Relaxed structures: Fm-3m LiCl(100) on F-43m CuBr(100)

5 cells of LiCl(100) on 4 of CuBr(100), with [031] along [01-1]; the film is strained by −1.0% and −1.0% in the plane and +0.9% along its normal. The learned potential PET-MAD placed the film on the substrate, for up to three pairs of terminations. DFT then relaxed up to 6 Å on each side of the interface, with the rest of the substrate held and the rest of the film rigid, and the same atoms of each slab alone.

The interface (32 Br, 40 Cl, 32 Cu and 40 Li atoms), relaxed in r2SCAN+rVV10:
144
Lattice="0 7.953 0 -7.953 0 0 0 0 56" pbc="T T F"
Br -5.701 0.004 7.578
Br -2.193 0.005 7.592
Br -6.17 3.982 7.592
Br -1.724 3.981 7.578
Cu -3.946 3.954 8.067
Cu -7.922 7.931 8.067
Cu -5.987 1.979 8.955
Cu -2.017 2.01 8.958
Cu -5.993 5.986 8.958
Cu -2.01 5.956 8.955
Br -3.988 1.987 10.5
Br -0.011 1.989 10.497
Br -3.987 5.966 10.497
Br -0.012 5.964 10.5
Cu -3.976 0 11.895
Cu 0 0 11.895
Cu -3.976 3.976 11.895
Cu 0 3.976 11.895
Br -5.965 0 13.301
Br -1.988 0 13.301
Br -5.965 3.976 13.301
Br -1.988 3.976 13.301
Cu -5.965 1.988 14.707
Cu -1.988 1.988 14.707
Cu -5.965 5.965 14.707
Cu -1.988 5.965 14.707
Br -3.976 1.988 16.113
Br 0 1.988 16.113
Br -3.976 5.965 16.113
Br 0 5.965 16.113
Cu -3.976 0 17.519
Cu 0 0 17.519
Cu -3.976 3.976 17.519
Cu 0 3.976 17.519
Br -5.965 0 18.925
Br -1.988 0 18.925
Br -5.965 3.976 18.925
Br -1.988 3.976 18.925
Cu -5.965 1.988 20.331
Cu -1.988 1.988 20.331
Cu -5.965 5.965 20.331
Cu -1.988 5.965 20.331
Br -3.976 1.988 21.737
Br 0 1.988 21.737
Br -3.976 5.965 21.737
Br 0 5.965 21.737
Cu -4.041 3.972 23.149
Cu -3.99 7.945 23.126
Cu -0.105 7.943 23.134
Cu -7.857 3.976 23.154
Br -6.011 0.055 24.483
Br -1.979 3.962 24.492
Br -2.047 0.097 24.558
Br -5.951 3.976 24.633
Cu -1.835 6.009 25.831
Cu -6.086 1.901 26.135
Cu -1.982 2.153 26.104
Cu -5.74 6.207 26.062
Cu -7.914 3.458 27.157
Br -7.815 5.727 27.268
Br -3.75 6.019 27.348
Br -4.076 2.327 27.414
Br -0.156 1.224 27.462
Cu -4.836 0.116 27.777
Cl -5.672 0.028 30.065
Li -0.165 0.877 30.434
Li -4.842 2.479 30.432
Cl -7.269 3.259 30.428
Cl -2.494 1.637 30.513
Li -6.509 5.6 30.521
Cl -0.942 6.427 30.52
Li -3.272 7.167 30.548
Li -1.731 4.038 30.621
Cl -4.105 4.81 30.566
Cl -0.088 0.848 33.013
Li -2.505 1.641 32.977
Cl -4.912 2.408 33.023
Li -7.27 3.236 32.958
Li -4.111 4.81 33.003
Cl -6.484 5.651 33.032
Li -0.926 6.432 32.984
Cl -3.336 7.225 33.048
Li -5.693 0.062 33.129
Cl -1.703 4.027 33.078
Cl -5.69 0.055 35.597
Li -0.123 0.85 35.597
Cl -2.509 1.645 35.597
Li -4.895 2.44 35.597
Cl -7.281 3.236 35.597
Li -1.713 4.031 35.597
Cl -4.099 4.826 35.597
Li -6.485 5.622 35.597
Cl -0.918 6.417 35.597
Li -3.304 7.212 35.597
Li -5.69 0.055 38.162
Cl -0.123 0.85 38.162
Li -2.509 1.645 38.162
Cl -4.895 2.44 38.162
Li -7.281 3.236 38.162
Cl -1.713 4.031 38.162
Li -4.099 4.826 38.162
Cl -6.485 5.622 38.162
Li -0.918 6.417 38.162
Cl -3.304 7.212 38.162
Cl -5.69 0.055 40.727
Li -0.123 0.85 40.727
Cl -2.509 1.645 40.727
Li -4.895 2.44 40.727
Cl -7.281 3.236 40.727
Li -1.713 4.031 40.727
Cl -4.099 4.826 40.727
Li -6.485 5.622 40.727
Cl -0.918 6.417 40.727
Li -3.304 7.212 40.727
Li -5.69 0.055 43.292
Cl -0.123 0.85 43.292
Li -2.509 1.645 43.292
Cl -4.895 2.44 43.292
Li -7.281 3.236 43.292
Cl -1.713 4.031 43.292
Li -4.099 4.826 43.292
Cl -6.485 5.622 43.292
Li -0.918 6.417 43.292
Cl -3.304 7.212 43.292
Cl -5.691 0.052 45.828
Cl -2.509 1.643 45.828
Cl -7.281 3.234 45.828
Cl -4.1 4.824 45.828
Cl -0.919 6.415 45.828
Li -0.114 0.854 45.894
Li -4.886 2.445 45.894
Li -1.705 4.035 45.894
Li -6.476 5.626 45.894
Li -3.295 7.216 45.894
Li -5.686 0.056 48.27
Li -2.505 1.646 48.27
Li -7.277 3.237 48.27
Li -4.096 4.828 48.27
Li -0.914 6.418 48.27
Cl -0.121 0.848 48.449
Cl -4.893 2.438 48.449
Cl -1.712 4.029 48.449
Cl -6.484 5.62 48.449
Cl -3.302 7.21 48.449

The strained slab of Fm-3m LiCl(100) alone (40 Cl and 40 Li atoms), relaxed in r2SCAN+rVV10:
80
Lattice="0 7.953 0 -7.953 0 0 0 0 32" pbc="T T F"
Cl -5.709 0.058 6.998
Cl -2.529 1.646 6.997
Cl -7.299 3.237 6.998
Cl -4.123 4.83 6.994
Cl -0.935 6.418 6.995
Li -0.132 0.855 7.187
Li -4.916 2.442 7.188
Li -1.732 4.034 7.182
Li -6.502 5.63 7.183
Li -3.322 7.218 7.183
Li -2.527 1.65 9.532
Li -7.301 3.241 9.541
Li -4.118 4.831 9.532
Li -0.937 6.421 9.533
Li -5.708 0.059 9.554
Cl -0.145 0.853 9.616
Cl -4.915 2.446 9.616
Cl -1.735 4.035 9.615
Cl -6.505 5.624 9.616
Cl -3.323 7.215 9.616
Cl -5.71 0.059 12.155
Li -0.143 0.855 12.155
Cl -2.529 1.65 12.155
Li -4.915 2.445 12.155
Cl -7.301 3.241 12.155
Li -1.734 4.036 12.155
Cl -4.12 4.831 12.155
Li -6.506 5.627 12.155
Cl -0.939 6.422 12.155
Li -3.324 7.217 12.155
Li -5.71 0.059 14.719
Cl -0.143 0.855 14.719
Li -2.529 1.65 14.719
Cl -4.915 2.445 14.719
Li -7.301 3.241 14.719
Cl -1.734 4.036 14.719
Li -4.12 4.831 14.719
Cl -6.506 5.627 14.719
Li -0.939 6.422 14.719
Cl -3.324 7.217 14.719
Cl -5.71 0.059 17.284
Li -0.143 0.855 17.284
Cl -2.529 1.65 17.284
Li -4.915 2.445 17.284
Cl -7.301 3.241 17.284
Li -1.734 4.036 17.284
Cl -4.12 4.831 17.284
Li -6.506 5.627 17.284
Cl -0.939 6.422 17.284
Li -3.324 7.217 17.284
Li -5.71 0.059 19.849
Cl -0.143 0.855 19.849
Li -2.529 1.65 19.849
Cl -4.915 2.445 19.849
Li -7.301 3.241 19.849
Cl -1.734 4.036 19.849
Li -4.12 4.831 19.849
Cl -6.506 5.627 19.849
Li -0.939 6.422 19.849
Cl -3.324 7.217 19.849
Cl -5.711 0.057 22.385
Cl -2.53 1.648 22.385
Cl -7.302 3.239 22.385
Cl -4.12 4.829 22.385
Cl -0.939 6.42 22.385
Li -0.135 0.859 22.451
Li -4.906 2.45 22.451
Li -1.725 4.04 22.451
Li -6.497 5.631 22.451
Li -3.316 7.221 22.451
Li -5.707 0.061 24.827
Li -2.526 1.651 24.827
Li -7.297 3.242 24.827
Li -4.116 4.832 24.827
Li -0.935 6.423 24.827
Cl -0.141 0.853 25.006
Cl -4.913 2.443 25.006
Cl -1.732 4.034 25.006
Cl -6.504 5.625 25.006
Cl -3.323 7.215 25.006

The interface (32 Br, 40 Cl, 32 Cu and 40 Li atoms), relaxed in r2SCAN+rVV10:
144
Lattice="0 7.953 0 -7.953 0 0 0 0 57.6" pbc="T T F"
Br -2.019 0.001 6.75
Br -5.996 3.978 6.75
Cu -1.988 1.28 8.665
Cu -5.965 2.699 8.663
Cu -5.965 5.256 8.665
Cu -1.988 6.675 8.663
Br -3.981 1.992 9.839
Br -0.003 1.989 9.84
Br -3.979 5.965 9.84
Br -0.004 5.969 9.839
Cu -3.973 0.003 11.235
Cu -0.002 0.002 11.238
Cu -7.95 3.979 11.235
Cu -3.979 3.978 11.238
Br -5.965 0 12.656
Br -1.988 0 12.656
Br -5.965 3.976 12.656
Br -1.988 3.976 12.656
Cu -5.965 1.988 14.062
Cu -1.988 1.988 14.062
Cu -5.965 5.965 14.062
Cu -1.988 5.965 14.062
Br -3.976 1.988 15.468
Br 0 1.988 15.468
Br -3.976 5.965 15.468
Br 0 5.965 15.468
Cu -3.976 0 16.874
Cu 0 0 16.874
Cu -3.976 3.976 16.874
Cu 0 3.976 16.874
Br -5.965 0 18.28
Br -1.988 0 18.28
Br -5.965 3.976 18.28
Br -1.988 3.976 18.28
Cu -5.965 1.988 19.686
Cu -1.988 1.988 19.686
Cu -5.965 5.965 19.686
Cu -1.988 5.965 19.686
Br -3.976 1.988 21.092
Br 0 1.988 21.092
Br -3.976 5.965 21.092
Br 0 5.965 21.092
Cu -3.976 0 22.498
Cu 0 0 22.498
Cu -3.976 3.976 22.498
Cu 0 3.976 22.498
Br -1.984 0.169 23.891
Br -1.982 3.928 23.887
Br -5.966 4.134 23.892
Br -5.967 7.91 23.887
Cu -1.898 6.071 25.033
Cu -6.002 2.092 25.055
Cu -1.964 2.255 25.681
Cu -5.967 6.223 25.667
Br -4.11 1.748 26.611
Br -3.812 5.727 26.579
Br -7.815 1.7 26.68
Br -0.111 5.674 26.67
Cu -3.264 3.543 27.799
Cu -4.667 7.487 27.804
Cu -0.808 3.436 27.875
Cu -7.125 7.417 27.863
Br -2.059 4.215 29.645
Br -5.866 0.187 29.653
Cl -3.93 1.88 32.81
Cl -5.521 5.066 32.801
Cl -2.332 6.65 32.805
Cl -7.129 0.299 32.907
Cl -0.727 3.467 32.89
Li -1.549 1.089 33.024
Li -6.308 2.68 33.026
Li -3.13 4.263 32.985
Li -7.902 5.858 33.018
Li -4.727 7.441 32.982
Li -7.109 0.295 35.42
Li -3.928 1.882 35.399
Li -0.744 3.473 35.413
Cl -3.135 4.271 35.442
Li -5.515 5.069 35.394
Li -2.337 6.653 35.392
Cl -4.718 7.447 35.443
Cl -1.551 1.087 35.464
Cl -6.303 2.683 35.463
Cl -7.903 5.859 35.46
Cl -7.111 0.294 38.005
Li -1.544 1.09 38.005
Cl -3.93 1.885 38.005
Li -6.316 2.68 38.005
Cl -0.748 3.476 38.005
Li -3.134 4.271 38.005
Cl -5.52 5.066 38.005
Li -7.906 5.861 38.005
Cl -2.339 6.657 38.005
Li -4.725 7.452 38.005
Li -7.111 0.294 40.57
Cl -1.544 1.09 40.57
Li -3.93 1.885 40.57
Cl -6.316 2.68 40.57
Li -0.748 3.476 40.57
Cl -3.134 4.271 40.57
Li -5.52 5.066 40.57
Cl -7.906 5.861 40.57
Li -2.339 6.657 40.57
Cl -4.725 7.452 40.57
Cl -7.111 0.294 43.134
Li -1.544 1.09 43.134
Cl -3.93 1.885 43.134
Li -6.316 2.68 43.134
Cl -0.748 3.476 43.134
Li -3.134 4.271 43.134
Cl -5.52 5.066 43.134
Li -7.906 5.861 43.134
Cl -2.339 6.657 43.134
Li -4.725 7.452 43.134
Li -7.111 0.294 45.699
Cl -1.544 1.09 45.699
Li -3.93 1.885 45.699
Cl -6.316 2.68 45.699
Li -0.748 3.476 45.699
Cl -3.134 4.271 45.699
Li -5.52 5.066 45.699
Cl -7.906 5.861 45.699
Li -2.339 6.657 45.699
Cl -4.725 7.452 45.699
Cl -7.111 0.292 48.236
Cl -3.93 1.883 48.236
Cl -0.749 3.474 48.236
Cl -5.521 5.064 48.236
Cl -2.34 6.655 48.236
Li -1.535 1.094 48.301
Li -6.307 2.684 48.301
Li -3.125 4.275 48.301
Li -7.897 5.866 48.301
Li -4.716 7.456 48.301
Li -7.107 0.296 50.677
Li -3.926 1.886 50.677
Li -0.745 3.477 50.677
Li -5.517 5.067 50.677
Li -2.335 6.658 50.677
Cl -1.542 1.088 50.856
Cl -6.314 2.678 50.856
Cl -3.132 4.269 50.856
Cl -7.904 5.859 50.856
Cl -4.723 7.45 50.856
